Relaxed structures: MgTi on amorphous Al2O3

The learned potential PET-MAD made the oxide and the electrode by melting and quenching. DFT then relaxed the atoms toward forces of 0.1 eV/Å.

A periodic stack of oxide and electrode (Al58Mg30O87Ti29), relaxed in r2SCAN:
204
Lattice="10.5 0 0 0 10.5 0 0 0 26.9495" pbc="T T T"
O 8.01 8.237 0.18
Al 10.368 3.161 0.451
O 2.389 5.781 0.52
O 7.39 5.494 0.731
Al 0.737 6.195 0.721
O 1.658 3.038 1.064
O 4.734 1.541 1.232
O 4.589 4.45 1.195
O 9.562 1.743 1.298
O 7.003 3 1.4
O 10.335 4.773 1.4
O 2.935 9.43 1.411
O 7.178 0.042 1.527
Al 5.392 10.248 1.532
Al 10.441 0.186 1.605
Al 7.897 1.579 1.875
Al 3.292 5.406 1.947
Al 7.751 8.826 1.852
Al 5.324 3.013 1.994
O 0.772 7.459 2.031
O 5.974 8.471 2.065
O 1.35 0.871 2.34
O 9.466 9.419 2.426
Al 7.442 5.719 2.487
Al 2.304 8.194 2.489
O 3.578 7.024 2.713
O 8.278 7.269 2.734
Al 1.807 2.696 2.806
Al 2.919 0.209 2.939
Al 10.039 4.549 3.14
O 4.694 10.373 3.229
O 8.313 4.391 3.299
O 2.536 4.517 3.315
Al 5.202 7.492 3.321
Al 9.919 7.705 3.255
O 5.946 5.891 3.409
O 7.876 1.647 3.617
O 5.737 3.267 3.696
O 3.026 1.834 3.751
O 0.322 3.095 3.76
O 2.088 9.336 3.858
O 10.312 6.001 3.988
Al 7.496 3.255 4.415
Al 5.286 4.648 4.784
O 10.154 0.445 4.94
O 5.306 8.35 4.892
Al 5.339 10.14 4.885
O 10.37 8.182 4.952
Al 8.375 0.756 5.068
Al 2.715 5.003 5.107
Al 0.854 9.609 5.164
Al 0.089 2.17 5.287
O 4.171 6.042 5.268
Al 3.276 2.029 5.506
O 6.897 0.049 5.613
O 3.864 3.685 5.572
O 6.825 4.405 5.643
O 8.823 2.493 5.693
Al 10.408 6.499 5.693
O 4.042 0.427 5.842
O 1.612 2.244 6.115
O 1.467 5.717 6.126
Al 4.859 7.32 6.308
O 8.954 6.292 6.644
O 1.578 9.839 6.702
Al 7.46 5.337 7.055
O 6.126 6.567 7.26
O 3.772 8.274 7.263
Al 3.276 10.048 7.312
Mg 8.802 2.518 7.767
Mg 2.082 5.835 8.141
Mg 6.633 0.128 8.2
Mg 1.55 2.19 8.201
Mg 8.947 7.363 8.417
Mg 0.537 9.841 8.414
Mg 4.446 3.336 9.076
Ti 5.803 6.454 9.324
Ti 3.773 8.259 9.336
Mg 7.357 4.052 9.556
Mg 10.266 4.644 9.679
Ti 4.07 0.486 9.841
Ti 9.811 1.784 10.375
Mg 8.973 9.49 10.578
Mg 0.943 7.597 10.737
Ti 6.03 9.083 10.671
Ti 1.993 3.142 10.843
Ti 3.247 5.622 10.776
Ti 6.73 1.571 10.895
Ti 1.557 0.347 11.004
Mg 8.183 6.466 11.329
Ti 5.355 4.095 11.709
Ti 3.506 9.237 11.892
Ti 8.578 3.519 12.103
Ti 5.194 6.903 12.06
Ti 3.752 1.791 12.302
Ti 0.456 4.899 12.503
Ti 8.581 0.784 12.802
Ti 0.669 2.033 12.928
Ti 5.531 0.095 13.167
Ti 2.952 4.133 13.32
Mg 2.296 7.055 13.328
Ti 0.211 9.508 13.265
Mg 7.567 8.462 13.398
Ti 6.719 2.498 13.622
Mg 7.253 5.378 14.082
Ti 2.666 0.182 14.202
Ti 9.888 6.742 14.247
Ti 9.705 3.692 14.658
Mg 4.624 8.303 14.731
Ti 4.507 2.238 14.965
Ti 7.169 0.16 15.223
Ti 10.018 0.986 15.283
Ti 1.773 2.561 15.448
Mg 4.66 5.215 15.578
Mg 1.524 5.377 15.828
Ti 9.454 8.905 15.772
Mg 1.731 8.371 15.875
Mg 6.955 7.641 16.359
Mg 7.265 2.758 16.457
Mg 4.669 0.026 16.852
Mg 9.24 5.823 16.971
Mg 1.58 0.425 17.335
Mg 10.357 3.119 17.583
Mg 3.233 3.303 17.954
Mg 4.048 7.408 18.021
Mg 7.772 10.234 17.975
Mg 6.545 4.979 18.353
Mg 10.399 8.381 18.534
O 4.207 8.247 19.837
O 2.953 3.722 19.893
Al 3.222 5.497 19.968
Al 9.069 4.276 20.189
O 7.278 4.829 20.221
O 7.339 9.969 20.251
Al 5.702 9.001 20.371
O 9.923 8.167 20.475
O 6.766 7.517 20.635
O 8.539 2.44 20.675
O 0.298 3.501 20.847
O 2.076 6.765 20.774
Al 8.261 8.477 20.92
O 1.046 1.203 21.127
Al 7.56 1.057 21.214
Al 2.039 2.898 21.152
Al 6.263 5.874 21.157
O 4.468 5.724 21.354
Al 0.415 7.029 21.423
O 9.845 5.603 21.523
Al 3.455 7.97 21.45
Al 10.01 1.931 21.597
O 6.082 1.359 22.012
O 2.332 9.218 22.038
O 5.035 9.277 21.989
O 9.02 0.444 22.145
O 3.121 1.759 22.212
Al 1.974 0.39 22.345
O 2.149 4.361 22.459
Al 0.342 4.451 22.531
O 8.155 8.406 22.684
Al 4.72 1.991 22.867
O 6.693 5.771 22.908
Al 3.647 5.184 22.998
O 10.386 2.788 23.136
O 4.961 3.719 23.165
O 3.37 7.226 23.154
O 0.607 7.369 23.231
Al 5.609 9.904 23.548
Al 7.123 7.333 23.645
Al 8.865 9.904 23.619
Al 1.959 8.499 23.681
Al 6.516 4.24 23.855
O 1.254 10.331 23.926
O 7.872 3.085 23.959
O 7.208 10.419 24.09
O 10.214 5.038 24.193
O 4.755 0.848 24.298
O 5.703 8.202 24.259
Al 9.665 3.365 24.638
Al 9.919 6.782 24.56
O 9.592 8.718 24.726
O 9.357 0.897 24.85
Al 7.677 1.472 24.765
O 3.789 5.496 24.773
Al 4.244 7.268 24.891
O 8.032 6.656 24.995
O 2.908 8.489 25.315
Al 0.561 0.613 25.414
O 6.213 4.475 25.593
O 0.67 2.536 25.78
O 3.918 2.972 26.021
Al 4.987 1.411 26.146
O 6.68 1.953 26.089
O 2.301 0.687 26.228
O 8.998 3.582 26.311
Al 4.543 4.83 26.253
O 10.461 7.007 26.327
O 5.227 6.719 26.375
Al 9.6 8.593 26.443
Al 2.344 2.428 26.512
Al 7.022 6.8 26.52
Al 3.172 9.695 26.606
O 4.877 10.136 26.702
Al 7.317 3.783 26.795
O 0.054 10.019 26.897

A periodic stack of oxide and electrode (Al58Mg30O87Ti29), relaxed in r2SCAN:
204
Lattice="10.5 0 0 0 10.5 0 0 0 27.7068" pbc="T T T"
O 1.539 2.446 0.069
Al 2.961 6.315 0.338
O 6.326 3.746 0.435
O 9.107 5.079 0.517
Al 0.485 0.963 0.61
O 6.379 6.246 0.606
Al 5.932 2.049 0.651
O 3.645 4.577 0.706
O 4.163 1.74 0.757
Al 3.685 0.003 0.923
O 1.85 10.286 0.965
Al 2.983 3.024 1.1
O 1.219 6.385 1.074
Al 7.437 4.957 1.193
Al 5.806 7.909 1.205
Al 1.235 8.33 1.18
O 9.897 8.614 1.354
O 4.158 7.109 1.595
Al 10.262 5.71 1.731
O 5.066 9.767 1.777
O 10.32 1.622 2.1
O 6.385 1.637 2.314
O 9.077 6.628 2.713
O 6.812 8.116 2.651
O 2.514 2.829 2.815
O 2.021 8.2 2.805
O 8.261 10.219 2.788
O 0.378 4.546 2.887
O 7.519 4.462 2.884
Al 8.684 8.433 2.926
Al 6.449 10.351 2.857
Al 0.73 2.834 3.057
Al 3.421 7.025 3.217
Al 6.743 2.955 3.496
Al 9.381 0.92 3.612
O 2.858 5.46 3.814
Al 8.216 5.738 4.056
O 8.063 2.097 4.297
O 5.197 3.412 4.29
Al 3.275 3.689 4.301
Al 1.242 8.784 4.257
O 10.388 9.915 4.34
Al 6.329 7.942 4.407
O 0.129 2.008 4.464
Al 0.965 5.406 4.504
O 4.463 7.773 4.494
O 6.171 9.84 4.561
O 8.253 8.067 4.681
O 6.629 6.187 4.848
O 9.645 5.3 4.983
O 1.059 7.177 5.037
O 2.495 9.672 5.109
O 1.669 3.911 5.276
O 3.564 2.181 5.647
Al 3.716 8.585 5.906
Al 0.69 2.615 6.025
Al 2.956 0.604 6.105
Al 8.188 2.315 6.146
Al 5.167 2.889 6.069
Al 10.345 10.365 6.182
O 7.588 4.072 6.269
Al 6.209 10.362 6.293
O 8.858 0.672 6.378
O 6.39 1.647 6.44
Al 8.47 8.079 6.438
O 1.254 0.974 6.604
Al 6.481 5.474 6.567
O 4.419 10.102 6.609
Al 9.253 4.942 6.701
O 9.76 3.185 6.825
O 10.156 8.673 6.785
O 5.026 4.414 6.92
Al 0.959 7.372 6.907
O 8.152 6.435 7.07
O 2.688 7.801 7.061
O 7.067 8.982 7.067
O 0.323 5.737 7.28
Mg 6.69 7.606 8.72
Mg 4.446 5.075 8.793
Ti 1.127 5.519 9.047
Mg 2.989 7.947 9.024
Mg 8.573 10.065 9.695
Mg 1.407 0.134 10.28
Mg 5.844 2.123 10.283
Ti 0.218 7.813 10.294
Mg 2.112 3.242 10.642
Mg 7.199 5.01 10.633
Mg 4.297 10.178 10.888
Mg 9.614 2.396 10.952
Ti 10.163 5.391 11.241
Ti 2.289 6.369 11.323
Mg 5.167 7.421 11.435
Ti 8.28 7.569 11.803
Ti 7.034 10.382 12.142
Mg 4.457 4.146 12.207
Ti 9.871 10.044 12.314
Ti 7.234 2.776 12.712
Ti 0.256 7.421 12.921
Ti 2.313 9.157 12.898
Ti 1.898 1.275 13.134
Ti 4.848 1.328 13.178
Mg 1.291 4.339 13.572
Ti 8.912 5.1 13.58
Mg 6.213 5.919 13.841
Ti 9.572 2.05 13.942
Mg 3.246 6.448 14.054
Mg 5.253 8.965 14.066
Ti 8.371 8.631 14.217
Ti 7.183 0.741 14.611
Ti 0.388 10.204 14.785
Ti 4.185 3.184 15.172
Ti 3.388 0.531 15.413
Ti 7.182 3.375 15.39
Mg 0.047 6.823 15.644
Ti 1.19 2.244 15.751
Mg 2.357 8.444 15.945
Ti 9.681 4.074 16.224
Mg 7.679 6.216 16.306
Mg 2.169 5.003 16.631
Ti 9.014 1.508 16.739
Mg 4.707 6.976 16.765
Mg 6.592 9.288 16.812
Ti 5.755 1.646 16.902
Mg 9.398 8.896 17.263
Ti 5.254 4.218 17.642
Mg 1.177 0.168 17.68
Ti 3.253 2.357 17.659
Ti 7.789 3.613 18.235
Ti 0.266 2.941 18.469
Mg 4.121 9.983 18.541
Mg 10.111 5.954 18.584
Mg 2.035 7.772 18.783
Mg 7.074 7.033 19.002
Mg 8.078 0.41 19.314
Mg 2.749 4.88 19.408
Ti 5.559 2.219 19.522
O 3.426 8.572 20.112
Al 5.592 4.744 20.268
O 0.69 2.667 20.402
O 6.559 7.636 20.822
O 9.038 0.164 21.023
Al 0.014 1.125 20.987
Al 4.796 7.684 21.092
O 5.641 3.165 21.236
O 1.947 5.082 21.219
O 0.924 10.077 21.216
O 4.519 5.846 21.317
Al 0.612 6.47 21.439
Al 2.515 9.274 21.619
O 9.582 7.534 21.724
Al 0.833 3.632 21.957
Al 9.726 9.324 22.013
Al 7.754 7.437 22.157
O 1.834 7.685 22.24
O 4.432 8.885 22.333
Al 3.39 4.807 22.369
O 10.106 2.211 22.588
O 7.038 1.198 22.675
O 2.387 3.256 22.736
O 0.095 5.116 22.799
Al 5.847 2.587 22.933
O 8.015 9.027 22.897
O 2.602 10.357 23.13
O 7.178 6.227 23.201
Al 8.492 2.082 23.326
O 4.646 3.904 23.508
O 4.595 1.352 23.703
O 7.38 3.413 23.701
O 10.413 9.713 23.669
Al 4.301 9.953 23.731
Al 7.277 10.31 23.753
O 3.169 5.831 23.851
Al 2.409 7.375 23.875
Al 3.308 2.532 24.041
Al 1.27 0.248 24.183
Al 7.268 5.047 24.417
Al 10.487 5.547 24.486
O 8.402 0.868 24.745
O 0.794 7.131 24.695
O 3.442 8.53 24.745
O 5.908 9.829 24.786
O 1.717 1.797 24.858
Al 4.226 4.997 25.037
Al 10.466 8.663 25.121
O 8.862 5.32 25.227
O 3.311 3.526 25.606
O 5.947 4.941 25.645
O 1.293 9.763 25.719
O 0.615 4.467 25.848
Al 1.681 3.069 26.087
O 9.207 8.345 26.189
Al 2.815 9.055 26.273
Al 8.399 1.291 26.459
O 3.961 6.07 26.549
Al 9.471 4.416 26.618
Al 5.934 9.959 26.562
O 9.042 2.809 26.706
O 4.182 9.964 26.969
O 6.679 1.046 27.062
Al 5.287 5.112 27.382
O 9.49 0.284 27.477
O 2.348 7.987 27.522
O 6.916 8.916 27.677
Al 8.815 9.085 27.666

A periodic stack of oxide and electrode (Al58Mg30O87Ti29), relaxed in r2SCAN:
204
Lattice="10.5 0 0 0 10.5 0 0 0 27.491" pbc="T T T"
O 5.078 2.043 0.144
O 0.197 6.954 0.12
O 6.386 9.927 0.21
O 7.233 3.812 0.471
O 4.459 4.995 0.549
Al 6.232 8.248 0.458
O 0.869 1.202 0.558
Al 1.105 2.973 0.681
Al 5.573 3.644 0.806
O 7.926 7.67 0.833
Al 6.133 0.848 1.08
Al 2.833 4.861 1.205
O 0.859 9.178 1.171
Al 8.394 3.109 1.513
O 4.911 7.955 1.53
O 10.165 3.556 1.576
O 7.839 1.376 1.662
O 2.618 3.167 1.714
Al 0.714 7.483 1.897
Al 1.202 0.179 2.029
O 2.032 6.167 2.047
O 9.681 6.535 2.525
O 5.156 0.916 2.575
O 5.327 3.534 2.607
Al 8.067 7.295 2.638
O 2.73 0.563 2.78
Al 3.75 2.27 2.791
Al 8.534 0.261 2.87
O 6.562 6.299 2.881
O 8.261 4.097 3.029
Al 9.931 4.804 2.954
O 10.317 0.403 3.102
Al 5.031 7.247 3.074
O 7.968 9.063 3.153
Al 6.572 4.572 3.444
Al 4.187 10.268 3.491
O 1.23 7.838 3.722
O 4.004 6.067 3.89
Al 2.14 6.241 3.887
O 0.76 4.957 4.129
O 4.751 8.704 4.147
O 3.142 2.903 4.393
O 8.294 0.944 4.457
Al 10.23 0.547 4.934
O 7.988 7.128 4.889
Al 7.998 8.851 4.986
O 4.158 0.579 5.066
O 6.665 4.641 5.177
Al 0.577 8.457 5.322
O 0.259 2.151 5.442
O 9.578 9.437 5.377
O 1.382 10.102 5.502
Al 1.815 2.951 5.649
Al 4.323 2.369 5.677
Al 4.079 5.832 5.747
O 2.346 6.085 5.68
Al 7.293 1.019 5.9
Al 7.92 5.697 5.893
O 6.708 9.728 5.892
O 9.35 4.666 6.006
Al 0.561 5.53 5.953
Al 5.078 8.841 5.974
O 6.025 2.218 6.083
Al 2.851 0.169 6.26
O 0.076 7.146 6.309
O 4.419 4.184 6.364
O 5.108 7.118 6.439
O 2.887 1.922 6.755
Al 9.765 3.044 6.775
O 1.116 4.058 6.847
O 8.587 1.654 6.91
Al 6.138 3.926 6.906
O 3.822 9.466 7.061
O 7.119 5.427 7.484
Mg 5.994 6.922 8.358
Mg 8.883 1.095 8.774
Mg 3.542 2.584 8.862
Mg 0.822 4.175 8.878
Mg 3.368 9.544 9.02
Mg 8.238 5.017 9.128
Ti 9.705 8.276 9.751
Mg 2.044 6.816 10.024
Mg 6.664 9.718 10.037
Ti 1.056 1.17 10.055
Mg 6.326 2.297 10.224
Mg 4.565 5.169 10.78
Ti 9.753 3.006 10.931
Ti 10.169 5.803 11.211
Ti 3.44 0.988 11.311
Ti 7.602 7.281 11.276
Ti 1.429 9.416 11.261
Ti 9.233 10.464 11.414
Ti 1.817 3.725 11.525
Mg 4.299 8.34 11.718
Mg 7.363 4.46 12.041
Ti 9.996 8.113 12.541
Ti 0.921 1.333 12.726
Ti 5.903 0.423 12.758
Mg 4.85 3.116 12.921
Ti 2.071 6.283 12.987
Mg 8.234 1.998 13.343
Ti 7.623 9.034 13.498
Ti 10.211 4.483 13.587
Ti 5.19 5.968 13.719
Ti 7.967 6.383 13.935
Ti 3.503 0.626 13.983
Ti 1.946 8.965 13.966
Mg 2.479 3.628 14.344
Ti 5.129 8.856 14.377
Ti 9.809 10.316 14.441
Ti 0.204 6.955 14.79
Ti 6.926 4.133 15.136
Ti 6.961 0.26 15.51
Mg 3.175 7.011 15.598
Ti 4.798 2.117 15.697
Mg 9.475 2.667 15.861
Mg 1.639 1.299 16.133
Ti 6.235 6.977 16.055
Ti 8.657 8.424 16.08
Ti 4.583 4.638 16.238
Ti 8.981 5.716 16.323
Mg 1.302 4.838 16.683
Mg 3.861 9.816 16.713
Mg 0.957 8.384 17.208
Mg 9.325 0.271 17.572
Mg 6.823 2.444 17.622
Mg 6.698 5.216 18.242
Mg 6.494 9.67 18.283
Mg 4.171 6.932 18.41
Mg 3.392 3.579 18.575
Mg 9.653 3.587 18.701
Mg 8.946 7.646 19.027
Mg 1.014 5.798 19.61
O 6.031 9.864 20.328
Al 7.458 3.746 20.443
O 9.06 3.01 20.542
O 4.389 7.15 20.457
O 2.652 4.451 20.562
Al 4.764 8.818 21.004
O 0.981 1.905 21.094
O 6.416 2.32 21.126
O 3.136 9.588 21.091
O 1.746 6.746 21.231
O 8.9 7.909 21.208
O 0.615 9.792 21.213
Al 6.863 0.572 21.323
Al 3.613 5.79 21.322
O 3.426 1.942 21.359
Al 9.193 6.123 21.419
Al 1.77 8.484 21.398
O 8.648 0.437 21.457
Al 2.13 0.538 21.529
Al 9.78 1.869 21.601
Al 2.106 3.157 21.605
O 7.717 5.085 21.757
Al 4.875 2.781 21.871
O 5.023 4.593 21.903
Al 9.498 9.408 21.883
O 5.152 8.565 22.709
O 6.263 0.451 22.977
Al 6.489 4.827 22.993
O 10.127 5.998 22.978
O 3.263 6.23 23.071
Al 1.414 6.554 23.192
O 1.516 8.32 23.184
O 1.881 0.506 23.318
O 10.064 2.237 23.324
O 2.087 3.391 23.395
O 4.814 2.704 23.647
Al 4.551 7.224 23.695
O 9.661 9.577 23.684
O 7.205 3.379 23.847
O 6.165 6.336 23.923
Al 5.548 9.695 24.13
Al 6.284 1.768 24.234
Al 0.929 9.707 24.182
Al 1.278 1.903 24.292
Al 8.805 2.77 24.462
Al 3.516 3.536 24.537
Al 9.825 5.624 24.705
O 7.118 8.985 24.806
O 7.96 1.264 24.988
O 1.033 6.095 24.96
O 4.304 8.465 24.967
Al 8.58 10.08 25.051
O 5.221 0.639 25.198
Al 7.046 7.25 25.168
O 9.558 4.05 25.315
O 4.185 4.928 25.312
O 0.43 0.748 25.384
O 2.821 2.248 25.575
O 8.714 6.812 25.576
O 1.424 8.989 25.767
Al 3.097 8.734 26.259
Al 4.021 1.146 26.392
Al 4.503 6.021 26.598
Al 1.439 6.163 26.638
O 5.964 7.048 26.576
O 9.397 9.449 26.557
O 3.014 7.005 26.831
Al 0.601 10.22 26.881
Al 9.211 7.742 27.086
O 3.291 10.243 27.074
O 1.662 4.537 27.364

A periodic stack of oxide and electrode (Al58Mg30O87Ti29), relaxed in r2SCAN:
204
Lattice="10.5 0 0 0 10.5 0 0 0 27.7986" pbc="T T T"
O 1.746 1.551 0.083
Al 1.443 8.504 0.13
O 7.892 9.988 0.136
O 4.472 3.005 0.238
Al 3.606 1.469 0.322
O 5.53 7.761 0.511
Al 9.266 5.56 0.59
O 4.963 0.198 0.677
Al 2.021 5.847 0.667
Al 4.288 9.048 0.815
Al 6.01 3.487 0.916
O 8.676 3.868 0.87
Al 9.686 9.968 0.871
O 8.067 6.65 1.033
Al 6.671 0.335 1.083
O 7.006 2.051 1.198
O 9.743 1.155 1.276
O 0.355 5.461 1.288
O 2.393 7.454 1.441
O 1.03 9.776 1.454
Al 6.493 6.666 1.626
Al 1.131 1.208 1.797
O 5.631 5.046 1.836
Al 8.744 2.438 2.001
O 9.348 8.939 2.228
O 2.99 1.626 2.254
O 2.536 4.884 2.286
O 4.003 9.226 2.611
O 0.369 2.835 2.662
O 6.765 10.046 2.722
Al 0.82 4.552 2.773
Al 4.16 5.065 2.929
Al 2.902 7.887 3.033
O 6.835 7.423 3.228
Al 7.976 8.804 3.275
Al 0.202 9.343 3.38
O 4.194 6.744 3.498
O 0.703 0.522 3.609
O 8.052 2.342 3.592
Al 5.211 10.045 3.653
Al 3.652 2.284 3.781
O 1.491 8.233 4.03
O 4.524 3.852 4.147
O 5.115 1.242 4.165
Al 0.585 2.114 4.339
O 0.009 4.873 4.251
Al 5.583 7.268 4.478
O 9.215 8.923 4.568
Al 6.859 1.835 4.745
O 2.202 2.819 4.768
O 5.406 8.926 5.005
O 5.964 5.897 5.453
O 2.374 5.966 5.467
O 7.502 0.435 5.662
Al 1.534 7.448 5.689
O 10.176 2.017 5.802
Al 2.334 4.286 5.927
Al 10.053 5.204 5.875
O 6.546 3.006 6.049
Al 5.287 4.273 5.957
O 10.356 6.968 6.155
Al 9.241 8.343 6.237
Al 9.039 0.819 6.411
O 7.622 7.784 6.649
O 8.498 4.907 6.664
Mg 6.364 9.527 6.723
O 3.791 4.039 6.845
Al 7.156 6.089 6.814
O 1.98 8.723 6.803
O 0.757 4.229 6.873
O 9.906 9.839 6.982
Al 0.143 2.6 7.667
Al 7.468 3.492 7.659
O 6.154 4.905 7.702
O 1.341 1.261 7.755
O 8.812 1.939 7.822
Al 1.14 9.98 7.805
Mg 2.962 8 8.444
Mg 4.223 4.759 8.732
Mg 0.934 5.175 8.853
Mg 7.954 0.504 9.296
Mg 5.002 10.254 9.392
Ti 2.289 1.539 9.525
Mg 0.048 8.55 9.992
Mg 9.034 3.106 10.246
Mg 5.702 2.431 10.374
Mg 6.794 5.141 10.597
Mg 4.905 7.472 10.805
Ti 2.636 9.547 10.898
Ti 2.21 6.712 10.983
Ti 1.218 3.478 11.18
Mg 7.829 8.503 11.213
Mg 9.692 5.916 11.42
Ti 0.702 0.917 11.822
Ti 3.815 4.652 11.77
Ti 3.354 1.7 12.037
Mg 8.053 0.873 12.379
Mg 5.312 9.895 12.714
Mg 0.561 8.37 12.76
Mg 6.19 3.304 13.194
Ti 9.655 3.364 13.227
Ti 1.514 5.218 13.229
Mg 6.619 6.597 13.259
Ti 3.43 7.373 13.497
Ti 2.547 10.251 13.915
Ti 1.7 2.481 14.006
Ti 8.533 9.044 14.36
Mg 9.668 6.357 14.464
Mg 4.031 4.687 14.734
Ti 10.031 0.972 14.799
Ti 4.337 1.339 15.115
Ti 7.341 1.573 15.275
Ti 7.972 4.377 15.406
Ti 6.27 9.42 15.526
Ti 0.457 8.929 15.581
Ti 0.057 3.599 15.743
Mg 1.908 6.369 15.993
Ti 6.134 6.679 16.065
Ti 3.708 9.106 16.302
Ti 1.759 0.711 16.408
Ti 5.922 3.51 16.616
Ti 8.653 7.628 16.841
Ti 8.715 10.275 16.976
Mg 2.814 3.333 17.148
Ti 5.676 0.729 17.324
Ti 8.481 2.883 17.567
Mg 4.149 6.096 17.907
Ti 6.29 8.563 18.017
Mg 0.077 5.559 18.253
Mg 7.452 5.493 18.396
Mg 0.96 8.864 18.364
Mg 0.286 1.46 18.902
O 9.059 4.255 18.951
Mg 3.326 0.416 19.068
Mg 5.247 3.049 19.286
Al 8.987 8.026 19.527
Mg 7.44 0.57 19.601
O 0.177 8.473 20.236
O 0.766 5.119 20.404
Al 9.895 4.032 20.456
O 10.415 2.361 20.707
O 4.181 3.795 20.825
O 2.735 1.063 20.98
O 8.149 8.122 21.224
O 8.307 0.59 21.458
O 6.44 5.896 21.549
Al 3.083 2.671 21.613
Al 1.889 5.443 21.7
O 8.631 3.815 21.787
Al 4.92 5.033 21.835
Al 0.894 8.447 21.809
Al 9.167 2.039 21.884
O 3.532 6.146 22.129
O 2.581 8.977 22.13
Al 8.609 9.542 22.197
Al 3.391 0.155 22.367
Al 6.947 7.451 22.468
O 2.112 3.856 22.597
Al 7.417 4.788 22.617
O 1.035 6.787 22.571
O 10.282 9.382 22.885
O 3.876 1.915 23.023
O 5.899 3.916 23.033
Al 3.578 7.757 23.085
O 5.327 7.954 23.06
O 7.403 9.125 23.399
O 9.412 1.929 23.628
O 7.77 6.22 23.643
O 4.111 10.069 23.864
Al 5.253 2.506 23.996
Al 5.796 9.5 24.056
Al 0.67 6.231 24.219
O 10.003 4.902 24.314
O 6.479 1.243 24.409
Al 2.55 3.739 24.375
Al 10.1 3.197 24.722
Al 10.48 9.349 24.686
Al 8.197 1.246 24.819
O 2.142 5.419 24.763
O 2.999 7.886 24.799
O 10.126 7.531 24.874
O 1.283 2.683 25.134
O 4.181 3.512 25.109
Al 8.7 6.386 25.17
O 1.404 10.199 25.299
O 8.968 10.188 25.299
Al 3.478 9.631 25.59
O 5.352 9.062 25.755
O 8.804 2.604 25.887
O 4.832 6.185 26.032
Al 2.959 6.476 25.989
Al 1.799 1.24 26.129
O 7.612 7.596 26.079
O 3.524 0.9 26.258
Al 5.852 7.537 26.485
O 8.975 5.33 26.615
Al 8.506 9.028 26.6
Al 4.603 4.369 26.663
Al 8.122 3.808 26.946
O 1.52 6.944 27.02
O 6.416 4.144 27.076
O 3.092 5.091 27.292
O 10.166 8.919 27.297
O 3.069 9.072 27.335
